Relaxed structures: Cs4MgAs2

In Cs4MgAs2, a fraction x of the As atoms was replaced by P. Every composition used one cell of 7 atoms with 2 of these sites, and the atoms and the lattice relaxed.

Cs4MgAs2 (R-3m), relaxed in r2SCANh (VASP):
{"group": "R-3m", "cell": {"a": 6.397, "c": 29.03}, "sites": [["As", "6c", 0, 0, 0.0844], ["Cs", "6c", 0, 0, 0.2094], ["Cs", "6c", 0, 0, 0.3885], ["Mg", "3a", 0, 0, 0]]}

Cs4MgAs2 (R-3m), relaxed in WC (SIESTA):
{"group": "R-3m", "cell": {"a": 6.208, "c": 28.483}, "sites": [["As", "6c", 0, 0, 0.0869], ["Cs", "6c", 0, 0, 0.2105], ["Cs", "6c", 0, 0, 0.3902], ["Mg", "3a", 0, 0, 0]]}

Cs4MgAsP (R3m), relaxed in PBEsol (GPAW):
{"group": "R3m", "cell": {"a": 6.221, "c": 28.45}, "sites": [["As", "3a", 0, 0, 0.0855], ["Cs", "3a", 0, 0, 0.2106], ["Cs", "3a", 0, 0, 0.3877], ["Cs", "3a", 0, 0, 0.6102], ["Cs", "3a", 0, 0, 0.7922], ["Mg", "3a", 0, 0, 0.9987], ["P", "3a", 0, 0, 0.915]]}

Cs4MgAsP (R3m), relaxed in r2SCAN (VASP):
{"group": "R3m", "cell": {"a": 6.353, "c": 28.701}, "sites": [["As", "3a", 0, 0, 0.0844], ["Cs", "3a", 0, 0, 0.2108], ["Cs", "3a", 0, 0, 0.3879], ["Cs", "3a", 0, 0, 0.61], ["Cs", "3a", 0, 0, 0.7919], ["Mg", "3a", 0, 0, 0.9988], ["P", "3a", 0, 0, 0.9161]]}

Cs4MgAsP (R3m), relaxed in r2SCANh (VASP):
{"group": "R3m", "cell": {"a": 6.342, "c": 28.681}, "sites": [["As", "3a", 0, 0, 0.0842], ["Cs", "3a", 0, 0, 0.2106], ["Cs", "3a", 0, 0, 0.3883], ["Cs", "3a", 0, 0, 0.6102], ["Cs", "3a", 0, 0, 0.792], ["Mg", "3a", 0, 0, 0.9987], ["P", "3a", 0, 0, 0.9161]]}

Cs4MgAsP (R3m), relaxed in WC (SIESTA):
{"group": "R3m", "cell": {"a": 6.157, "c": 28.095}, "sites": [["As", "3a", 0, 0, 0.087], ["Cs", "3a", 0, 0, 0.2123], ["Cs", "3a", 0, 0, 0.3901], ["Cs", "3a", 0, 0, 0.6073], ["Cs", "3a", 0, 0, 0.791], ["Mg", "3a", 0, 0, 0.9988], ["P", "3a", 0, 0, 0.9135]]}

Cs4MgP2 (R-3m), relaxed in PBEsol (GPAW):
{"group": "R-3m", "cell": {"a": 6.163, "c": 28.089}, "sites": [["Cs", "6c", 0, 0, 0.2092], ["Cs", "6c", 0, 0, 0.3894], ["Mg", "3a", 0, 0, 0], ["P", "6c", 0, 0, 0.0849]]}

Cs4MgP2 (R-3m), relaxed in r2SCAN (VASP):
{"group": "R-3m", "cell": {"a": 6.297, "c": 28.365}, "sites": [["Cs", "6c", 0, 0, 0.2094], ["Cs", "6c", 0, 0, 0.3895], ["Mg", "3a", 0, 0, 0], ["P", "6c", 0, 0, 0.0838]]}

Cs4MgP2 (R-3m), relaxed in r2SCANh (VASP):
{"group": "R-3m", "cell": {"a": 6.286, "c": 28.353}, "sites": [["Cs", "6c", 0, 0, 0.2093], ["Cs", "6c", 0, 0, 0.3895], ["Mg", "3a", 0, 0, 0], ["P", "6c", 0, 0, 0.0836]]}

Cs4MgP2 (R-3m), relaxed in WC (SIESTA):
{"group": "R-3m", "cell": {"a": 6.103, "c": 27.706}, "sites": [["Cs", "6c", 0, 0, 0.2108], ["Cs", "6c", 0, 0, 0.3927], ["Mg", "3a", 0, 0, 0], ["P", "6c", 0, 0, 0.0865]]}
